Relaxed surfaces of Cu3Pd4Al2 (I4/mmm)

Miller indices refer to the conventional cell with roughly a = 3.0 Å, c = 26.4 Å. A slab's termination, or an adsorbate's site, needn't be the most stable one. Unless it was free, the lattice is the bulk crystal's, which may come from another functional.

A (001) slab (2 Al, 3 Cu and 4 Pd atoms), relaxed in PBEsol with the first 3 atoms held:
9
Lattice="3.0047 0 0 0 3.0047 0 0 0 25.9337" pbc="T T F"
Pd 1.502 1.502 11.546
Cu 0 0 13.114
Cu 1.502 1.502 14.315
Cu 0 0 7.164
Pd 1.502 1.502 8.63
Al 0 0 10.094
Pd 0 0 15.869
Al 1.502 1.502 17.388
Pd 0 0 18.774

A (110) slab (10 Al, 15 Cu and 20 Pd atoms), relaxed in PBEsol:
45
Lattice="4.2492 0 0 -2.1246 13.1487 0 0 0 22.7784" pbc="T T F"
Cu 0 0 7.133
Al 0 2.97 7.062
Al 2.125 10.178 7.062
Pd 2.125 1.537 7.195
Pd 2.125 4.396 7.229
Cu 0 5.949 7.233
Cu 2.125 7.199 7.233
Pd 0 8.753 7.229
Pd 0 11.611 7.195
Cu 2.125 0 9.231
Pd 0 1.476 9.26
Al 2.125 2.947 9.256
Pd 0 4.373 9.317
Cu 2.125 5.962 9.281
Cu 0 7.187 9.281
Pd 2.125 8.776 9.317
Al 0 10.202 9.256
Pd 2.125 11.672 9.26
Cu 0 0 11.389
Pd 2.125 1.47 11.389
Al 0 2.912 11.389
Pd 2.125 4.394 11.389
Cu 0 5.981 11.389
Cu 2.125 7.168 11.389
Pd 0 8.755 11.389
Al 2.125 10.237 11.389
Pd 0 11.679 11.389
Cu 2.125 0 13.548
Pd 0 1.476 13.519
Al 2.125 2.947 13.522
Pd 0 4.373 13.462
Cu 2.125 5.962 13.497
Cu 0 7.187 13.497
Pd 2.125 8.776 13.462
Al 0 10.202 13.522
Pd 2.125 11.672 13.519
Pd 2.125 4.396 15.55
Cu 0 5.949 15.545
Cu 2.125 7.199 15.545
Pd 0 8.753 15.55
Cu 0 0 15.645
Pd 2.125 1.537 15.583
Pd 0 11.611 15.583
Al 0 2.97 15.716
Al 2.125 10.178 15.716

A (109) slab (10 Al, 15 Cu and 20 Pd atoms), relaxed in PBEsol:
45
Lattice="3.0047 0 0 -1.5023 18.8601 0 0 0 22.845" pbc="T T F"
Cu 1.503 3.709 7.127
Pd 0.001 1.577 7.249
Al 1.503 7.997 7.24
Al 0.001 18.416 7.18
Pd 0.001 5.901 7.26
Cu 0.001 14.119 7.258
Pd 1.503 16.305 7.294
Pd 0.001 10.007 7.356
Cu 1.503 12.15 7.372
Cu 1.503 1.636 9.302
Pd 0 3.762 9.263
Al 1.503 5.848 9.304
Cu 0.001 12.017 9.271
Al 0.001 16.269 9.326
Pd 1.504 18.369 9.324
Pd 0.001 7.928 9.369
Cu 1.503 10.109 9.436
Pd 1.503 14.162 9.38
Cu 0 9.862 11.333
Pd 0 1.6 11.426
Al 1.502 3.687 11.365
Pd 0 5.779 11.391
Pd 1.502 16.207 11.419
Cu 0 18.334 11.423
Cu 1.502 7.945 11.512
Pd 1.502 12.028 11.454
Al 0 14.12 11.48
Cu -0.001 7.698 13.409
Al 1.501 1.538 13.519
Pd -0.001 3.646 13.465
Pd 1.501 9.88 13.476
Al -0.001 11.959 13.541
Cu -0.001 16.172 13.543
Pd 1.501 18.298 13.521
Cu 1.502 5.79 13.574
Pd 1.502 14.045 13.582
Cu -0.001 5.657 15.473
Pd 1.502 7.8 15.489
Pd -0.001 1.502 15.551
Cu 1.501 3.688 15.587
Al -0.001 9.81 15.605
Pd 1.502 11.906 15.585
Pd 1.502 16.231 15.596
Cu -0.001 14.098 15.718
Al -0.001 18.251 15.665

A (107) slab (10 Al, 15 Cu and 20 Pd atoms), relaxed in PBEsol:
45
Lattice="3.0047 0 0 -1.5023 16.8368 0 0 0 25.5896" pbc="T T F"
Cu 0 4.593 7.39
Pd 1.502 2.484 7.546
Al 0 0.476 7.609
Pd 0 15.229 7.81
Cu 1.503 13.038 7.937
Pd 0 10.943 8.416
Al 1.502 8.939 8.56
Pd 0 6.865 8.777
Cu 1.502 4.736 9.241
Cu 0 2.814 9.609
Pd 1.503 0.621 9.734
Al 1.503 15.369 9.838
Pd 0 13.283 10.059
Cu 1.503 11.172 10.475
Pd 0 9.042 10.696
Al 1.503 6.936 10.867
Pd 0 4.894 11.38
Cu 1.502 2.749 11.538
Cu 0 0.867 11.855
Pd 0.001 15.538 11.903
Al 1.503 13.456 12.14
Pd 0 11.422 12.589
Cu 1.502 9.33 12.795
Pd 0 7.238 13
Al 1.502 5.204 13.449
Cu 1.502 0.956 13.734
Pd -0.001 3.122 13.686
Cu 1.502 15.911 14.052
Pd 0 13.767 14.21
Al 1.502 11.724 14.722
Pd 0 9.619 14.894
Cu 1.502 7.488 15.114
Pd 0 5.377 15.531
Al 1.502 3.291 15.752
Pd 0 1.202 15.856
Cu 0 15.846 15.981
Cu 1.502 13.925 16.349
Pd 0 11.795 16.812
Al 1.502 9.721 17.029
Pd 0 7.717 17.174
Cu 1.502 5.622 17.652
Pd 0 3.431 17.779
Al 1.502 1.347 17.981
Pd 1.502 16.176 18.043
Cu 0 14.067 18.199

A (112) slab (20 Al, 30 Cu and 40 Pd atoms), relaxed in PBEsol:
90
Lattice="4.2492 0 0 0 26.6384 0 0 0 24.767" pbc="T T F"
Cu 0 0.032 7.297
Pd 2.125 1.596 7.469
Pd 2.125 14.934 7.523
Al 0 2.994 7.573
Al 0 16.333 7.614
Pd 2.125 4.384 7.926
Pd 2.125 17.726 7.933
Cu 0 5.891 8.196
Cu 0 19.216 8.219
Cu 2.125 7.123 8.384
Cu 2.125 20.45 8.384
Pd 0 8.629 8.658
Al 2.125 10.061 8.699
Pd 0 21.938 8.671
Al 2.125 23.369 8.694
Pd 0 11.445 9.042
Pd 0 24.758 9.011
Cu 2.125 26.198 8.977
Cu 2.125 12.885 9.103
Pd 0 14.383 9.406
Pd 0 1.112 9.51
Al 2.125 2.608 9.702
Al 2.125 15.906 9.698
Pd 0 3.994 9.999
Pd 0 17.314 10.021
Cu 2.125 5.561 10.202
Cu 2.125 18.883 10.199
Cu 0 6.758 10.423
Cu 0 20.082 10.453
Pd 2.125 8.331 10.7
Pd 2.125 21.653 10.717
Al 0 9.766 10.895
Al 0 23.085 10.902
Pd 2.125 11.199 11.113
Pd 2.125 24.528 11.078
Cu 0 12.63 11.328
Cu 0 25.927 11.338
Pd 2.125 0.758 11.488
Pd 2.125 14.083 11.502
Al 0 2.194 11.795
Al 0 15.469 11.764
Pd 2.125 3.657 12.034
Pd 2.125 16.954 12.011
Cu 0 5.225 12.302
Cu 0 18.547 12.318
Cu 2.125 19.716 12.449
Cu 2.125 6.399 12.465
Pd 0 7.968 12.733
Pd 0 21.309 12.756
Al 2.125 9.431 12.972
Al 2.125 22.794 13.003
Pd 0 10.867 13.279
Pd 0 24.18 13.265
Cu 2.125 12.336 13.429
Cu 2.125 25.633 13.439
Pd 0 0.426 13.654
Pd 0 13.735 13.689
Al 2.125 1.859 13.872
Al 2.125 15.179 13.865
Pd 0 16.61 14.05
Pd 0 3.294 14.067
Cu 2.125 4.867 14.344
Cu 2.125 18.181 14.314
Cu 0 6.064 14.565
Cu 0 19.38 14.569
Pd 2.125 20.949 14.746
Pd 2.125 7.631 14.768
Al 0 9.016 15.065
Al 0 22.357 15.069
Pd 2.125 10.513 15.257
Pd 2.125 23.88 15.361
Pd 2.125 0.18 15.725
Cu 0 25.378 15.664
Cu 0 12.065 15.79
Pd 2.125 13.505 15.756
Al 0 1.563 16.068
Pd 2.125 2.996 16.109
Al 0 14.894 16.073
Pd 2.125 16.325 16.096
Cu 0 4.502 16.383
Cu 0 17.813 16.383
Cu 2.125 19.047 16.548
Cu 2.125 5.734 16.571
Pd 0 7.241 16.841
Pd 0 20.537 16.834
Al 2.125 8.631 17.194
Al 2.125 21.93 17.153
Pd 0 23.329 17.244
Pd 0 10.028 17.298
Cu 2.125 11.593 17.47

A (114) slab (12 Al, 18 Cu and 24 Pd atoms), relaxed in PBEsol with the first 20 atoms held:
54
Lattice="4.2492 0 0 2.1246 13.8182 0 0 0 26.135" pbc="T T F"
Cu 4.249 4.867 10.908
Pd 4.249 12.627 11.183
Pd 2.125 6.359 11.391
Al 4.249 0.208 11.635
Al 4.249 7.731 11.834
Pd 2.125 1.579 12.078
Pd 2.125 9.129 12.286
Cu 4.249 3.071 12.561
Cu 4.249 10.552 12.745
Cu 2.125 4.214 12.93
Pd 2.125 11.974 13.205
Pd 4.249 5.706 13.412
Al 4.249 13.372 13.657
Al 2.125 7.077 13.855
Pd 4.249 0.925 14.1
Pd 4.249 8.476 14.307
Cu 2.125 2.417 14.582
Cu 2.125 9.898 14.767
Cu 4.249 3.561 14.952
Pd 4.249 11.321 15.227
Pd 2.125 0.207 7.326
Al 4.249 1.58 7.592
Pd 2.125 7.716 7.561
Al 4.249 9.099 7.785
Pd 2.125 2.889 8.137
Pd 2.125 10.422 8.3
Cu 4.249 4.345 8.54
Cu 4.249 11.807 8.631
Cu 2.125 5.485 8.868
Pd 2.125 13.245 9.136
Pd 4.249 6.964 9.35
Al 2.125 0.859 9.633
Al 2.125 8.408 9.846
Pd 4.249 2.228 10.107
Pd 4.249 9.791 10.299
Cu 2.125 3.731 10.552
Cu 2.125 11.216 10.721
Pd 2.125 5.033 15.423
Al 2.125 12.709 15.66
Al 4.249 6.418 15.852
Pd 2.125 0.275 16.058
Pd 2.125 7.832 16.27
Cu 4.249 1.775 16.519
Cu 4.249 9.309 16.979
Cu 2.125 2.939 17.132
Pd 2.125 10.732 17.227
Pd 4.249 4.421 17.413
Al 4.249 12.037 17.775
Al 2.125 5.706 17.959
Pd 2.125 13.442 18.038
Pd 4.249 7.102 18.218
Cu 2.125 0.978 18.532
Cu 2.125 8.587 18.624
Cu 4.249 2.224 18.771

A (116) slab (24 Al, 36 Cu and 48 Pd atoms), relaxed in PBEsol:
108
Lattice="4.2492 0 0 0 29.2242 0 0 0 25.7708" pbc="T T F"
Cu 0 12.745 7.31
Pd 0 7.879 7.361
Pd 0 22.514 7.376
Al 2.125 9.2 7.752
Al 2.125 23.834 7.787
Pd 2.125 14.171 7.927
Cu 2.125 4.4 8.042
Cu 2.125 19.031 8.044
Pd 2.125 28.778 7.986
Al 0 0.897 8.448
Cu 0 5.546 8.413
Pd 0 10.453 8.434
Al 0 15.514 8.409
Cu 0 20.177 8.42
Pd 0 25.075 8.464
Cu 2.125 11.807 8.815
Pd 2.125 6.88 9.048
Cu 2.125 26.391 8.964
Pd 2.125 16.699 9.127
Pd 2.125 21.513 9.078
Pd 2.125 2.09 9.155
Cu 0 3.473 9.593
Cu 0 18.092 9.587
Pd 0 27.75 9.632
Al 0 8.229 9.73
Pd 0 13.16 9.743
Al 0 22.871 9.743
Pd 2.125 9.564 10.313
Cu 2.125 4.56 10.363
Al 2.125 14.504 10.366
Cu 2.125 19.174 10.359
Pd 2.125 24.172 10.373
Al 2.125 29.078 10.366
Pd 0 1.167 11.044
Pd 0 6.004 11.028
Cu 0 10.882 10.959
Pd 0 15.79 11.033
Pd 0 20.63 11.022
Cu 0 25.531 10.96
Pd 2.125 12.231 11.542
Al 2.125 7.321 11.589
Al 2.125 21.94 11.63
Pd 2.125 26.837 11.602
Cu 2.125 2.558 11.697
Cu 2.125 17.171 11.691
Cu 0 3.654 12.123
Cu 0 18.27 12.123
Pd 0 8.638 12.248
Al 0 13.54 12.24
Al 0 28.137 12.199
Pd 0 23.269 12.266
Pd 2.125 0.229 12.881
Pd 2.125 5.116 12.89
Cu 2.125 9.981 12.854
Pd 2.125 14.851 12.893
Pd 2.125 19.718 12.877
Cu 2.125 24.588 12.917
Pd 0 11.299 13.505
Al 0 21.029 13.531
Pd 0 25.931 13.523
Cu 0 1.69 13.648
Al 0 6.431 13.572
Cu 0 16.299 13.648
Cu 2.125 2.787 14.073
Al 2.125 12.629 14.141
Cu 2.125 17.398 14.08
Pd 2.125 7.731 14.168
Pd 2.125 22.338 14.229
Al 2.125 27.247 14.181
Pd 0 4.177 14.727
Pd 0 13.939 14.749
Pd 0 18.779 14.738
Pd 0 28.564 14.742
Cu 0 9.038 14.811
Cu 0 23.687 14.811
Cu 2.125 0.784 15.407
Al 2.125 5.49 15.404
Pd 2.125 10.397 15.398
Cu 2.125 15.395 15.412
Al 2.125 20.065 15.405
Pd 2.125 25.004 15.458
Al 0 11.697 16.028
Pd 0 21.409 16.027
Al 0 26.34 16.04
Pd 0 6.819 16.138
Cu 0 1.872 16.178
Cu 0 16.476 16.184
Pd 2.125 3.254 16.616
Pd 2.125 17.87 16.643
Pd 2.125 13.056 16.693
Pd 2.125 27.689 16.723
Cu 2.125 8.177 16.807
Cu 2.125 22.762 16.956
Al 0 4.448 17.323
Pd 0 9.494 17.307
Pd 0 24.116 17.337
Cu 0 14.392 17.351
Al 0 19.055 17.361
Cu 0 29.022 17.358
Cu 2.125 0.944 17.729
Cu 2.125 15.538 17.727
Pd 2.125 5.79 17.784
Pd 2.125 20.397 17.844
Al 2.125 10.735 17.984
Al 2.125 25.369 18.019
Pd 0 12.054 18.394
Pd 0 26.69 18.41
Cu 0 21.824 18.461

A (118) slab (12 Al, 18 Cu and 24 Pd atoms), relaxed in PBEsol:
54
Lattice="4.2492 0 0 2.1246 15.656 0 0 0 25.1475" pbc="T T F"
Pd 4.249 12.337 7.37
Pd 4.249 5.028 7.768
Cu 2.125 1.512 7.991
Al 2.125 13.651 7.961
Cu 4.249 9.812 8.152
Al 2.125 6.296 8.287
Cu 4.249 2.595 8.508
Pd 4.249 14.732 8.803
Pd 2.125 11.172 8.877
Pd 4.249 7.445 9.115
Pd 2.125 3.845 9.313
Cu 4.249 0.393 9.405
Cu 2.125 8.745 9.622
Al 4.249 12.357 9.754
Al 4.249 5.097 10.177
Cu 2.125 1.372 10.309
Pd 2.125 13.59 10.574
Pd 4.249 9.94 10.687
Pd 2.125 6.343 10.889
Pd 4.249 2.732 11.157
Al 2.125 11.195 11.43
Cu 4.249 14.872 11.383
Cu 4.249 7.543 11.685
Cu 4.249 0.254 11.932
Al 2.125 3.977 11.882
Pd 4.249 12.403 12.272
Pd 2.125 8.834 12.381
Pd 4.249 5.179 12.767
Pd 2.125 1.61 12.876
Cu 2.125 13.759 13.215
Al 4.249 10.035 13.265
Cu 2.125 6.469 13.463
Al 4.249 2.818 13.718
Cu 4.249 14.797 13.764
Pd 2.125 11.281 13.99
Pd 4.249 7.67 14.259
Pd 2.125 4.073 14.461
Pd 4.249 0.423 14.574
Cu 4.249 12.641 14.838
Al 2.125 8.915 14.97
Al 2.125 1.656 15.394
Cu 4.249 5.268 15.525
Cu 2.125 13.62 15.743
Pd 4.249 10.168 15.834
Pd 2.125 6.567 16.033
Pd 4.249 2.841 16.27
Pd 4.249 14.937 16.345
Cu 2.125 11.418 16.639
Al 4.249 7.717 16.861
Cu 2.125 4.2 16.996
Al 4.249 0.362 17.186
Cu 4.249 12.501 17.157
Pd 2.125 8.985 17.379
Pd 2.125 1.676 17.777

A (219) slab (18 Al, 27 Cu and 36 Pd atoms), relaxed in PBEsol:
81
Lattice="6.7186 0 0 -2.0156 14.4724 0 0 0 24.1549" pbc="T T F"
Cu 1.24 3.936 7.226
Al 4.06 0.523 7.318
Pd 5.924 2.247 7.305
Pd 3.29 5.638 7.282
Al 5.347 7.085 7.269
Cu 2.571 10.408 7.336
Pd 0.53 8.764 7.359
Cu 4.652 11.831 7.418
Pd -0.028 13.577 7.397
Cu 5.376 4.55 8.236
Al 1.315 1.309 8.268
Pd 3.325 2.839 8.309
Al 2.641 7.799 8.274
Cu 0.071 11.062 8.341
Pd 0.666 6.14 8.379
Pd 4.673 9.351 8.402
Cu 2.08 12.487 8.431
Pd 4.084 14.118 8.445
Al 5.336 1.802 9.632
Pd 0.608 3.436 9.619
Cu 2.644 5.01 9.601
Pd 4.641 6.685 9.645
Pd 3.309 0.218 9.698
Al -0.034 8.266 9.677
Pd 1.985 9.892 9.734
Cu 3.995 11.579 9.665
Cu -0.689 12.926 9.736
Pd 0.674 0.802 10.824
Al 2.669 2.415 10.789
Pd 4.693 4.001 10.807
Cu -0.015 5.636 10.84
Pd 2.023 7.24 10.83
Cu 1.364 12.171 10.825
Al 4.033 8.858 10.862
Pd -0.66 10.443 10.901
Cu 3.37 13.559 10.913
Pd 4.687 1.352 12.041
Al -0.012 2.963 12.035
Cu -1.332 12.727 12.022
Pd 2.015 4.552 12.052
Cu 4.031 6.176 12.077
Pd -0.672 7.799 12.103
Al 1.356 9.388 12.12
Pd 3.376 11 12.114
Cu 0.66 14.096 12.133
Cu 2.677 13.265 13.242
Cu -0.02 0.181 13.33
Pd 2.004 1.909 13.254
Al 4.03 3.494 13.292
Pd -0.68 5.111 13.325
Cu 1.359 6.715 13.315
Pd 3.369 8.351 13.348
Pd 0.669 11.55 13.331
Al -1.325 9.937 13.366
Pd 6.077 2.459 14.421
Cu 0.017 13.898 14.419
Cu 4.067 0.772 14.49
Al 1.377 4.085 14.478
Pd 3.421 5.666 14.51
Pd 0.736 8.915 14.536
Al 2.727 10.55 14.523
Pd 4.753 12.134 14.457
Cu 5.418 7.341 14.554
Pd 1.963 12.706 15.71
Cu 3.967 14.337 15.724
Cu 1.273 1.289 15.814
Pd 3.389 3 15.752
Pd 0.678 6.211 15.776
Pd 4.737 9.512 15.846
Al 5.421 4.553 15.881
Cu 2.686 7.802 15.919
Al 0.029 11.043 15.887
Cu 3.411 0.52 16.737
Cu 5.492 1.943 16.819
Pd 0.814 3.587 16.796
Al 4.002 11.828 16.837
Pd -0.644 13.247 16.758
Al 2.715 5.266 16.886
Pd 4.772 6.713 16.873
Cu 0.104 8.415 16.929
Pd 2.138 10.105 16.85
